Relaxed surfaces of PaB12 (Fm-3m)

Miller indices refer to the conventional cell with roughly a = 7.5 Å. A slab's termination, or an adsorbate's site, needn't be the most stable one. Unless it was free, the lattice is the bulk crystal's, which may come from another functional.

A (100) slab (36 B and 3 Pa atoms), relaxed in r2SCAN with the first 13 atoms held:
39
Lattice="5.3007 0 0 0 5.3007 0 0 0 25.4738" pbc="T T F"
B 1.797 0 11.498
B 3.504 0 11.498
B 0 1.797 11.498
Pa 2.65 2.65 11.498
B 0 3.504 11.498
B 0.898 0.898 12.769
B 4.402 0.898 12.769
B 0.898 4.402 12.769
B 4.402 4.402 12.769
B 1.752 1.752 13.976
B 3.549 1.752 13.976
B 1.752 3.549 13.976
B 3.549 3.549 13.976
B 2.852 1.035 7.729
B 4.266 2.449 7.729
Pa 5.275 0.026 7.908
B 0.597 2.611 8.017
B 2.69 4.703 8.017
B 1.725 1.729 8.948
B 1.659 3.642 8.901
B 3.572 3.575 8.948
B 3.518 1.782 9.12
B 0.895 0.899 10.221
B 0.893 4.408 10.235
B 4.401 4.406 10.221
B 4.403 0.898 10.261
Pa 5.298 0.002 15.095
B 2.652 0.843 15.256
B 4.457 2.649 15.256
B 0.872 2.689 15.273
B 2.611 4.429 15.273
B 3.712 1.589 16.519
B 1.635 3.666 16.592
B 1.999 1.952 16.72
B 3.349 3.301 16.72
B 4.746 0.555 17.521
B 1.08 0.92 17.596
B 4.381 4.221 17.596
B 0.637 4.663 17.735

A (110) slab (48 B and 4 Pa atoms), relaxed in r2SCAN with the first 18 atoms held:
52
Lattice="5.3007 0 0 0 7.4963 0 0 0 25.248" pbc="T T F"
B 1.752 1.271 11.299
B 3.549 1.271 11.299
B 0 3.748 11.344
B 1.752 6.226 11.299
B 3.549 6.226 11.299
B 0.853 0 12.197
B 4.447 0 12.197
Pa 2.65 3.748 12.197
B 1.752 1.271 13.096
B 3.549 1.271 13.096
B 0 3.748 13.051
B 1.752 6.226 13.096
B 3.549 6.226 13.096
B 0.898 2.477 13.949
B 4.402 2.477 13.949
B 0.898 5.019 13.949
B 4.402 5.019 13.949
B 2.65 0 13.994
B 3.587 0.89 7.809
B 3.587 6.606 7.809
B 2.058 1.446 8.005
B 2.058 6.05 8.005
B 4.973 3.748 8.172
B 4.416 2.25 8.584
B 0.911 2.503 8.564
B 0.911 4.993 8.564
B 4.416 5.246 8.584
B 2.483 0 8.815
B 3.58 3.748 9.286
B 1.839 3.748 9.414
Pa 0.026 0 9.604
B 0.93 2.505 10.438
B 4.425 2.47 10.442
B 0.93 4.991 10.438
B 4.425 5.026 10.442
B 2.622 0 10.491
Pa 0.002 0 14.762
B 1.805 3.748 14.819
B 3.498 3.748 14.822
B 2.649 0 15.748
B 0.891 2.544 15.782
B 4.413 2.545 15.784
B 0.891 4.953 15.782
B 4.413 4.952 15.784
B 1.806 1.338 16.637
B 3.5 1.336 16.637
B 1.806 6.158 16.637
B 3.5 6.16 16.637
B 0.004 3.748 16.71
B 0.882 0 17.149
B 4.429 0 17.15
Pa 2.652 3.748 17.335

A (311) slab (60 B and 5 Pa atoms), relaxed in r2SCAN with the first 21 atoms held:
65
Lattice="5.3007 0 0 -2.6503 8.7902 0 0 0 26.0734" pbc="T T F"
Pa 0 0 11.14
B 2.65 0.772 11.504
B 1.752 3.752 11.504
B 3.549 3.752 11.504
B -0.898 6.664 11.543
B 0.898 6.664 11.543
B 0.853 2.397 12.27
B 4.447 2.397 12.27
B 1.752 1.043 13.037
B 3.549 1.043 13.037
B 2.65 4.023 13.037
B -1.752 6.921 12.998
B 1.752 6.921 12.998
Pa 0 4.795 13.401
B 1.752 2.668 13.803
B 3.549 2.668 13.803
B 2.65 5.567 13.764
B -1.752 8.547 13.764
B 1.752 8.547 13.764
B -0.853 7.192 14.531
B 0.853 7.192 14.531
B 1.81 1.407 7.971
B 3.49 1.407 7.971
B 0 2.893 8.275
B 0 4.507 8.27
B 0.86 0.078 8.459
B 4.44 0.078 8.459
Pa 2.65 3.838 8.929
B -0.854 5.766 8.913
B 0.854 5.766 8.913
B -0.872 7.61 9.213
B 0.872 7.61 9.213
B 0.87 1.831 9.312
B 4.431 1.831 9.312
B -1.828 6.334 10.081
B 1.828 6.334 10.081
B 1.751 2.129 10.757
B 3.55 2.129 10.757
B -0.905 5.054 10.782
B 0.905 5.054 10.782
B 0 8 10.762
B -0.876 2.923 15.22
B 0.876 2.923 15.22
B 0 0.056 15.289
B -1.759 5.851 15.315
B 1.759 5.851 15.315
Pa 2.65 0.827 15.62
B 0 1.588 16.042
B -0.93 4.55 16.079
B 0.93 4.55 16.079
B -1.765 7.502 16.056
B 1.765 7.502 16.056
B 1.826 3.166 16.683
B 3.475 3.166 16.683
B 0.873 1.915 17.609
B 4.428 1.915 17.609
B -0.966 7.857 17.566
B 0.966 7.857 17.566
B 0 4.996 17.776
Pa 2.65 5.65 17.805
B -0.921 3.666 17.986
B 0.921 3.666 17.986
B 0 6.612 17.98
B 1.797 0.629 18.237
B 3.504 0.629 18.237

A (311) slab (120 B and 10 Pa atoms), relaxed in r2SCAN with the first 42 atoms held:
130
Lattice="9.1811 0 0 3.0604 10.1501 0 0 0 26.0734" pbc="T T F"
Pa 0 0 11.14
Pa 1.53 5.075 11.14
B 4.098 0.594 11.504
B 1.504 2.315 11.504
B 4.617 2.315 11.504
B 7.651 2.291 11.543
B 8.17 4.012 11.543
B 5.628 5.669 11.504
B 3.034 7.39 11.504
B 6.147 7.39 11.504
B 9.181 7.366 11.543
B 9.7 9.087 11.543
B 2.542 0.125 12.27
B 3.579 3.566 12.27
B 4.072 5.2 12.27
B 5.109 8.641 12.27
B 1.504 1.376 13.037
B 4.617 1.376 13.037
B 7.651 1.4 12.998
B 2.023 3.097 13.037
B 8.662 4.754 12.998
B 3.034 6.451 13.037
B 6.147 6.451 13.037
B 9.181 6.475 12.998
B 3.553 8.172 13.037
B 10.192 9.829 12.998
Pa 6.121 3.691 13.401
Pa 7.651 8.766 13.401
B 3.06 0.907 13.803
B 6.095 0.931 13.764
B 9.207 0.931 13.764
B 3.579 2.628 13.803
B 10.219 4.285 13.764
B 4.591 5.982 13.803
B 7.625 6.006 13.764
B 10.737 6.006 13.764
B 5.109 7.703 13.803
B 11.749 9.36 13.764
B 8.17 2.182 14.531
B 8.662 3.816 14.531
B 9.7 7.257 14.531
B 10.192 8.891 14.531
B 2.002 1.004 7.894
B 4.111 8.124 7.9
B 2.103 2.672 8.024
B 3.313 6.67 8.037
B 5.72 9.307 8.148
B 1.394 4.162 8.347
B 7.345 8.801 8.31
B 1.909 5.796 8.395
B 2.887 9.219 8.48
B 0.423 0.673 8.558
B 7.52 4.398 8.609
B 7.495 2.759 8.683
B 4.539 4.103 8.885
Pa 6.032 6.447 8.944
B 8.417 7.644 8.852
B 8.782 9.309 8.932
Pa 4.432 1.388 8.984
B 9.039 3.638 9.085
B 2.999 3.613 9.205
B 6.079 3.645 9.215
B 3.596 5.422 9.223
B 10.15 7.051 9.217
B 10.567 8.752 9.198
B 8.722 1.901 9.327
B 2.033 0.253 9.398
B 4.553 8.782 9.387
B 7.081 1.571 9.989
B 9.659 10.119 10.029
B 8.175 4.971 10.084
B 8.632 6.55 10.075
B 3.05 2.778 10.749
B 2.552 1.062 10.775
B 6.076 2.754 10.796
B 9.224 2.774 10.797
B 6.602 4.485 10.767
B 4.063 6.135 10.755
B 4.589 7.847 10.77
B 7.648 7.815 10.754
B 10.718 7.822 10.761
B 8.167 9.581 10.775
B 4.1 3.386 15.227
B 5.629 8.46 15.227
B 3.026 0.01 15.258
B 6.638 1.673 15.325
B 1.574 5.067 15.292
B 4.556 5.085 15.261
B 7.606 5.051 15.311
B 8.171 6.746 15.321
B 3.106 10.14 15.29
B 9.137 10.127 15.308
Pa 1.539 2.296 15.58
Pa 3.069 7.368 15.579
B 3.021 4.599 16.044
B 7.16 7.908 16.043
B 4.551 9.676 16.044
B 8.265 1.263 16.071
B 5.626 2.831 16.051
B 6.129 4.598 16.09
B 9.189 4.673 16.062
B 9.793 6.34 16.071
B 7.658 9.669 16.078
B 10.721 9.748 16.063
B 3.579 0.828 16.712
B 4.042 2.422 16.721
B 5.108 5.908 16.715
B 5.577 7.499 16.723
B 2.912 3.517 17.52
B 9.181 3.804 17.548
B 4.444 8.595 17.518
B 10.713 8.878 17.55
B 8.918 2.022 17.563
B 10.443 7.092 17.569
B 6.166 3.543 17.693
B 7.694 8.618 17.69
B 2.093 0.025 17.827
Pa 6.126 0.867 17.814
B 3.622 5.104 17.823
Pa 7.661 5.946 17.815
B 7.743 3.119 17.979
B 9.27 8.195 17.978
B 4.486 3.504 18.108
B 5.374 4.967 18.091
B 6.016 8.584 18.114
B 6.902 10.043 18.094
B 1.31 2.977 18.161
B 2.842 8.054 18.16
B 1.241 1.37 18.328
B 2.763 6.443 18.328

A (311) slab (120 B and 10 Pa atoms), relaxed in r2SCAN:
130
Lattice="5.3007 0 0 0 17.5804 0 0 0 26.8011" pbc="T T F"
B 1.815 1.416 7.942
B 3.486 1.416 7.942
B 0 2.931 8.276
B 0 4.542 8.302
B 0.854 0.103 8.425
B 4.446 0.103 8.425
B 1.789 8.925 8.582
B 3.511 8.925 8.582
B 2.65 11.751 8.844
B 1.737 14.702 8.784
B 3.564 14.702 8.784
Pa 2.65 3.855 8.917
B 0.855 5.784 8.971
B 4.445 5.784 8.971
Pa 0 12.714 8.995
B 2.65 13.37 9.065
B 0.862 7.644 9.232
B 4.438 7.644 9.232
B 1.686 10.493 9.241
B 3.614 10.493 9.241
B 1.769 16.424 9.169
B 3.532 16.424 9.169
B 0.871 1.844 9.278
B 4.43 1.844 9.278
B 1.821 6.383 10.137
B 3.48 6.383 10.137
B 0.828 15.183 10.107
B 4.473 15.183 10.107
B 1.748 2.122 10.723
B 3.552 2.122 10.723
B 0.883 10.867 10.745
B 4.418 10.867 10.745
B 1.723 13.81 10.735
B 3.578 13.81 10.735
B 2.65 16.782 10.716
B 0.901 5.084 10.805
B 4.4 5.084 10.805
B 0 7.996 10.801
Pa 0 17.541 11.091
Pa 2.65 8.77 11.216
B 2.65 0.745 11.444
B 1.751 3.748 11.461
B 3.55 3.748 11.461
B 0 9.533 11.533
B 0.892 12.516 11.489
B 4.408 12.516 11.489
B 0.892 6.699 11.634
B 4.409 6.699 11.634
B 1.771 15.45 11.579
B 3.53 15.45 11.579
B 0.85 2.389 12.233
B 4.45 2.389 12.233
B 1.8 11.173 12.26
B 3.501 11.173 12.26
B 1.748 1.023 12.975
B 3.552 1.023 12.975
B 2.65 4.029 13.005
B 0 12.815 13.028
B 0.896 15.711 13.015
B 4.405 15.711 13.015
B 1.76 6.948 13.063
B 3.541 6.948 13.063
B 0.902 9.827 13.057
B 4.399 9.827 13.057
Pa 0 4.795 13.401
Pa 2.65 13.585 13.401
B 1.76 2.642 13.738
B 3.541 2.642 13.738
B 0.902 17.342 13.744
B 4.399 17.342 13.744
B 2.65 5.56 13.796
B 1.748 8.567 13.826
B 3.552 8.567 13.826
B 0.896 11.459 13.786
B 4.405 11.459 13.786
B 0 14.355 13.773
B 1.8 15.996 14.541
B 3.501 15.996 14.541
B 0.85 7.201 14.568
B 4.45 7.201 14.568
B 0.892 2.89 15.167
B 4.409 2.89 15.167
B 1.771 11.72 15.222
B 3.53 11.72 15.222
B 0 0.057 15.268
B 1.751 5.841 15.34
B 3.55 5.841 15.34
B 0.892 14.654 15.312
B 4.408 14.654 15.312
B 2.65 8.845 15.357
Pa 2.65 0.82 15.585
Pa 0 9.628 15.71
B 0 1.594 16
B 0.901 4.506 15.996
B 4.4 4.506 15.996
B 1.748 7.468 16.078
B 3.552 7.468 16.078
B 2.65 10.388 16.085
B 1.723 13.36 16.066
B 3.578 13.36 16.066
B 0.883 16.302 16.056
B 4.418 16.302 16.056
B 1.821 3.206 16.664
B 3.48 3.206 16.664
B 0.828 11.986 16.694
B 4.473 11.986 16.694
B 0.871 7.745 17.523
B 4.43 7.745 17.523
B 0.862 1.946 17.569
B 4.438 1.946 17.569
B 1.769 10.745 17.632
B 3.532 10.745 17.632
B 1.686 16.677 17.56
B 3.614 16.677 17.56
B 2.65 13.8 17.736
B 0.855 3.805 17.83
B 4.445 3.805 17.83
Pa 0 14.456 17.806
Pa 2.65 5.734 17.884
B 1.737 12.467 18.017
B 3.564 12.467 18.017
B 2.65 15.419 17.958
B 1.789 0.664 18.22
B 3.511 0.664 18.22
B 0.854 9.486 18.377
B 4.446 9.486 18.377
B 0 5.047 18.499
B 0 6.659 18.525
B 1.815 8.174 18.859
B 3.486 8.174 18.859
